Relaxed crystal structures

MgIrAs2Se6 (P-31m), relaxed in r2SCAN+rVV10:
{"group": "P-31m", "cell": {"a": 6.516, "c": 6.226}, "sites": [["Mg", "1a", 0, 0, 0], ["Ir", "1b", 0, 0, 0.5], ["As", "2d", "1/3", "2/3", 0.5], ["Se", "6k", 0.3189, 0, 0.268]]}

MgIrAs2Se6 (C2/m), relaxed in r2SCAN+rVV10:
{"group": "C2/m", "cell": {"a": 19.147, "b": 3.778, "c": 15.611, "beta": 123.11}, "sites": [["Mg", "4i", 0.6506, 0, 0.0599], ["Ir", "4i", 0.0672, 0, 0.2306], ["As", "4i", 0.5573, 0, 0.4226], ["As", "4i", 0.3023, 0, 0.2848], ["Se", "4i", 0.0344, 0, 0.9539], ["Se", "4i", 0.2641, 0, 0.1114], ["Se", "4i", 0.6537, 0, 0.2284], ["Se", "4i", 0.4855, 0, 0.2369], ["Se", "4i", 0.1438, 0, 0.4198], ["Se", "4i", 0.9058, 0, 0.3647]]}

IrSe2 (Pnma), no spin, relaxed in r2SCAN+rVV10:
{"group": "Pnma", "cell": {"a": 21.048, "b": 3.749, "c": 5.954}, "sites": [["Ir", "4c", 0.0764, 0.25, 0.5701], ["Ir", "4c", 0.3049, 0.25, 0.5583], ["Se", "4c", 0.3613, 0.25, 0.9274], ["Se", "4c", 0.1218, 0.25, 0.952], ["Se", "4c", 0.2619, 0.25, 0.1822], ["Se", "4c", 0.9913, 0.25, 0.2741]]}

MgIrAs2Se6 (Pbca), relaxed in r2SCAN+rVV10:
{"group": "Pbca", "cell": {"a": 6.149, "b": 6.163, "c": 45.073}, "sites": [["As", "8c", 0.3795, 0.4022, 0.2676], ["Ir", "8c", 0.4961, 0.022, 0.2816], ["Se", "8c", 0.6215, 0.6447, 0.2965], ["Se", "8c", 0.3892, 0.1297, 0.3345], ["Mg", "8c", -0.0161, 0.026, 0.3518], ["Se", "8c", 0.5917, 0.923, 0.3699], ["Se", "8c", 0.4103, 0.4154, 0.4134], ["As", "8c", 0.5195, 0.0191, 0.4346], ["Se", "8c", 0.5967, 0.6005, 0.4514], ["Se", "8c", 0.3947, 0.12, 0.485]]}

MgIrAs2Se6 (P21), relaxed in r2SCAN+rVV10:
{"group": "P2_1", "cell": {"a": 6.046, "b": 6.078, "c": 24.996, "beta": 86.38}, "sites": [["As", "2a", 0.3709, 0.3797, 0.0316], ["As", "2a", 0.1116, 0.88, 0.0318], ["Ir", "2a", 0.4815, 0.0005, 0.0574], ["Ir", "2a", 0.9883, 0.4996, 0.0576], ["Se", "2a", 0.5986, 0.6227, 0.0837], ["Se", "2a", 0.8574, 0.1218, 0.0851], ["Se", "2a", 0.3509, 0.106, 0.1538], ["Se", "2a", 0.0668, 0.6069, 0.1547], ["Mg", "2a", 0.9317, 0.0055, 0.1862], ["Mg", "2a", 0.4788, 0.5053, 0.181], ["Se", "2a", 0.5266, 0.8964, 0.2197], ["Se", "2a", 0.8573, 0.404, 0.2228], ["As", "2a", 0.965, 0.5834, 0.346], ["Se", "2a", 1.0009, 0.9788, 0.321], ["Se", "2a", 0.3415, 0.1683, 0.329], ["Se", "2a", 0.5701, 0.6597, 0.3402], ["As", "2a", 0.3491, 0.1604, 0.4262], ["Se", "2a", 0.7497, 0.2023, 0.4412], ["Se", "2a", 0.9378, 0.5442, 0.4436], ["Se", "2a", 0.4323, 0.7659, 0.4274]]}

MgIrAs2Se6 (Pca21), relaxed in r2SCAN+rVV10:
{"group": "Pca2_1", "cell": {"a": 6.178, "b": 44.706, "c": 6.175}, "sites": [["Se", "4a", 0.3814, 0.0182, 0.3978], ["Ir", "4a", 0.5074, 0.0338, 0.0118], ["As", "4a", 0.6209, 0.0484, 0.6351], ["As", "4a", 0.3789, 0.0835, 0.1352], ["Ir", "4a", 0.0026, 0.0978, 0.0152], ["Se", "4a", 0.6228, 0.1125, 0.8911], ["Se", "4a", 0.3904, 0.1506, 0.4192], ["As", "4a", 0.5283, 0.1739, 0.0126], ["Se", "4a", 0.5822, 0.1897, 0.604], ["Se", "4a", 0.4066, 0.2255, 0.126], ["Se", "4a", 0.6071, 0.255, 0.878], ["Se", "4a", 0.3998, 0.289, 0.3979], ["As", "4a", 0.48, 0.306, -0.0231], ["Se", "4a", 0.5861, 0.3271, 0.5852], ["Se", "4a", 0.3975, 0.3717, 0.079], ["Mg", "4a", 0.0078, 0.3893, -0.0284], ["Se", "4a", 0.609, 0.4043, 0.8644], ["Se", "4a", 0.393, 0.4467, 0.3609], ["Mg", "4a", 0.5023, 0.4626, -0.0325], ["Se", "4a", 0.605, 0.4793, 0.5747]]}

MgIrAs2Se6 (P21), relaxed in r2SCAN+rVV10:
{"group": "P2_1", "cell": {"a": 6.095, "b": 6.095, "c": 49.865, "beta": 93.09}, "sites": [["Se", "2a", 0.4021, 0.385, 0.0189], ["Se", "2a", 0.1145, 0.885, 0.0189], ["Mg", "2a", 0.5162, 0.9915, 0.0335], ["Mg", "2a", 1.0134, 0.4915, 0.0335], ["Se", "2a", 0.6267, 0.5991, 0.0486], ["Se", "2a", 0.9162, 0.0991, 0.0486], ["Se", "2a", 0.4395, 0.1014, 0.0857], ["Se", "2a", 0.1361, 0.6013, 0.0857], ["Mg", "2a", 0.0527, 0.9975, 0.1011], ["Mg", "2a", 0.5365, 0.4975, 0.1011], ["Se", "2a", 0.6602, 0.8936, 0.1173], ["Se", "2a", 0.9432, 0.3937, 0.1173], ["Se", "2a", 0.4471, 0.3826, 0.1516], ["Se", "2a", 0.1867, 0.8826, 0.1515], ["Ir", "2a", 0.5759, 0.0043, 0.1652], ["Ir", "2a", 1.0699, 0.5044, 0.1652], ["As", "2a", 0.6998, 0.6242, 0.1781], ["As", "2a", 0.9574, 0.1242, 0.178], ["As", "2a", 0.4727, 0.1255, 0.2098], ["As", "2a", 0.2138, 0.6255, 0.2098], ["Ir", "2a", 0.1045, 0.005, 0.2224], ["Ir", "2a", 0.5929, 0.5049, 0.2225], ["Se", "2a", 0.7232, 0.8836, 0.2361], ["Se", "2a", 0.9858, 0.3831, 0.236], ["Se", "2a", 0.5409, 0.4373, 0.2732], ["Se", "2a", 0.198, 0.9396, 0.2723], ["As", "2a", 0.5718, 0.8148, 0.2911], ["As", "2a", 0.1801, 0.3127, 0.2908], ["Se", "2a", 0.4939, 0.7218, 0.3384], ["Se", "2a", 0.2331, 0.1616, 0.3379], ["Se", "2a", 0.8594, 0.6179, 0.3448], ["Se", "2a", 0.8578, 0.2222, 0.3381], ["Se", "2a", 0.1905, 0.5048, 0.4041], ["Se", "2a", 0.2297, 0.8964, 0.4015], ["Se", "2a", 0.5578, 0.4088, 0.4107], ["Se", "2a", 0.8699, 0.9863, 0.4096], ["As", "2a", 0.5341, 0.4187, 0.4593], ["As", "2a", 0.93, 0.9277, 0.4579], ["Se", "2a", 0.5754, 0.8011, 0.4714], ["Se", "2a", 0.8993, 0.2967, 0.4745]]}

MgIrAs2Se6 (P21), relaxed in r2SCAN+rVV10:
{"group": "P2_1", "cell": {"a": 6.14, "b": 6.156, "c": 45.526, "beta": 89.15}, "sites": [["Se", "2a", 0.3799, 0.3908, 0.0179], ["Se", "2a", 0.1162, 0.8909, 0.0179], ["Ir", "2a", 0.5036, 1.0051, 0.0332], ["Ir", "2a", 0.9892, 0.5045, 0.0332], ["As", "2a", 0.6157, 0.6282, 0.0478], ["As", "2a", 0.8739, 0.1287, 0.0477], ["As", "2a", 0.3696, 0.1293, 0.082], ["As", "2a", 0.1117, 0.6275, 0.0819], ["Ir", "2a", -0.007, 0.0073, 0.096], ["Ir", "2a", 0.4862, 0.5091, 0.0962], ["Se", "2a", 0.6092, 0.8846, 0.1107], ["Se", "2a", 0.8679, 0.3857, 0.1114], ["Se", "2a", 0.3727, 0.4096, 0.148], ["Se", "2a", 0.0921, 0.8917, 0.1472], ["Mg", "2a", -0.0315, 0.5039, 0.1677], ["As", "2a", 0.5059, 0.9933, 0.1706], ["Se", "2a", 0.5655, 0.5989, 0.186], ["Se", "2a", 0.8948, 0.0924, 0.1834], ["Se", "2a", 0.4479, 0.1164, 0.2256], ["Se", "2a", 0.1223, 0.5633, 0.2293], ["As", "2a", 0.9918, 0.9458, 0.2441], ["Se", "2a", 0.6101, 0.8227, 0.2503], ["Se", "2a", 0.8666, 0.3858, 0.2606], ["Se", "2a", 0.3989, 0.3287, 0.3038], ["Se", "2a", 0.1437, 0.8869, 0.2945], ["As", "2a", 0.0192, 0.4469, 0.311], ["Se", "2a", 0.56, 0.6081, 0.3316], ["Se", "2a", 0.8838, 0.0653, 0.3249], ["Se", "2a", 0.4211, 0.0909, 0.3683], ["Se", "2a", 0.1073, 0.5921, 0.3725], ["As", "2a", 0.4968, 0.4845, 0.3846], ["Mg", "2a", 0.0181, 0.0003, 0.3878], ["Se", "2a", 0.6156, 0.8987, 0.4048], ["Se", "2a", 0.9067, 0.384, 0.4068], ["Se", "2a", 0.399, 0.3937, 0.4478], ["Se", "2a", 0.1097, 0.8901, 0.446], ["Mg", "2a", 0.5004, -0.0016, 0.463], ["Mg", "2a", 0.0051, 0.5013, 0.4645], ["Se", "2a", 0.6067, 0.6071, 0.4801], ["Se", "2a", 0.8951, 0.1048, 0.4785]]}

MgIrAs2Se6 (P21), relaxed in r2SCAN+rVV10:
{"group": "P2_1", "cell": {"a": 6.075, "b": 6.075, "c": 50.49, "beta": 92.38}, "sites": [["Se", "2a", 0.3878, 0.3866, 0.0161], ["Se", "2a", 0.1233, 0.8866, 0.0161], ["Ir", "2a", 0.5168, 1.0008, 0.0301], ["Ir", "2a", 0.004, 0.5008, 0.0301], ["As", "2a", 0.6353, 0.6238, 0.0434], ["As", "2a", 0.8946, 0.1238, 0.0434], ["As", "2a", 0.4048, 0.1246, 0.0741], ["As", "2a", 0.1464, 0.6247, 0.0741], ["Ir", "2a", 0.0334, 0.0045, 0.0871], ["Ir", "2a", 0.5267, 0.5045, 0.0871], ["Se", "2a", 0.6538, 0.884, 0.1007], ["Se", "2a", 0.9157, 0.384, 0.1007], ["Se", "2a", 0.4378, 0.3942, 0.1343], ["Se", "2a", 0.155, 0.8942, 0.1343], ["Mg", "2a", 0.5593, -0.0012, 0.1506], ["Mg", "2a", 0.0446, 0.4985, 0.1505], ["Se", "2a", 0.6554, 0.6022, 0.1656], ["Se", "2a", 0.9589, 0.102, 0.1656], ["Se", "2a", 0.4664, 0.0984, 0.2027], ["Se", "2a", 0.1739, 0.5979, 0.2026], ["Mg", "2a", 0.0734, -0.0076, 0.2166], ["Mg", "2a", 0.5771, 0.4926, 0.2165], ["Se", "2a", 0.6842, 0.886, 0.2328], ["Se", "2a", -0.023, 0.3868, 0.2328], ["Se", "2a", 0.5136, 0.3836, 0.2764], ["Se", "2a", 0.1711, 0.8852, 0.2741], ["As", "2a", 0.5401, 0.766, 0.2903], ["As", "2a", 0.1516, 0.2592, 0.2902], ["Se", "2a", 0.4949, 0.7422, 0.3384], ["Se", "2a", 0.2078, 0.1745, 0.3378], ["Se", "2a", 0.8608, 0.638, 0.3446], ["Se", "2a", 0.8373, 0.2414, 0.3436], ["Se", "2a", 0.2049, 0.5296, 0.4038], ["Se", "2a", 0.2444, 0.9231, 0.4028], ["Se", "2a", 0.571, 0.4311, 0.4115], ["Se", "2a", 0.8818, 1.0089, 0.411], ["As", "2a", 0.5373, 0.4369, 0.4595], ["As", "2a", 0.9367, 0.9452, 0.4586], ["Se", "2a", 0.5789, 0.8194, 0.4718], ["Se", "2a", 0.9017, 0.3157, 0.4748]]}

MgIrAs2Se6 (P21/m), relaxed in r2SCAN+rVV10:
{"group": "P2_1/m", "cell": {"a": 6.459, "b": 3.738, "c": 36.512, "beta": 90.74}, "sites": [["Mg", "2e", 0.0808, 0.25, 0.4554], ["Mg", "2e", 0.7437, 0.25, 0.3615], ["Ir", "2e", 0.0868, 0.25, 0.0427], ["Ir", "2e", 0.4174, 0.25, 0.8042], ["As", "2e", 0.0821, 0.25, 0.1967], ["As", "2e", 0.4071, 0.25, 0.949], ["As", "2e", 0.4121, 0.25, 0.5491], ["As", "2e", 0.7397, 0.25, 0.6508], ["Se", "2e", 0.0649, 0.25, 0.9197], ["Se", "2e", 0.0757, 0.25, 0.3167], ["Se", "2e", 0.0957, 0.25, 0.5885], ["Se", "2e", 0.0985, 0.25, 0.7651], ["Se", "2e", 0.4126, 0.25, 0.0836], ["Se", "2e", 0.4158, 0.25, 0.4123], ["Se", "2e", 0.4194, 0.25, 0.6808], ["Se", "2e", 0.4271, 0.25, 0.2318], ["Se", "2e", 0.7406, 0.25, 0.1604], ["Se", "2e", 0.7393, 0.25, 0.8423], ["Se", "2e", 0.7566, 0.25, 0.4996], ["Se", "2e", 0.795, 0.25, 0.9974]]}

IrAsSe4 (P2/m), no spin, relaxed in r2SCAN+rVV10:
{"group": "P2/m", "cell": {"a": 6.32, "b": 3.666, "c": 5.701, "beta": 92.28}, "sites": [["Ir", "1a", 0, 0, 0], ["As", "1e", 0.5, 0.5, 0], ["Se", "2n", 0.848, 0.5, 0.2344], ["Se", "2m", 0.3281, 0, 0.2501]]}
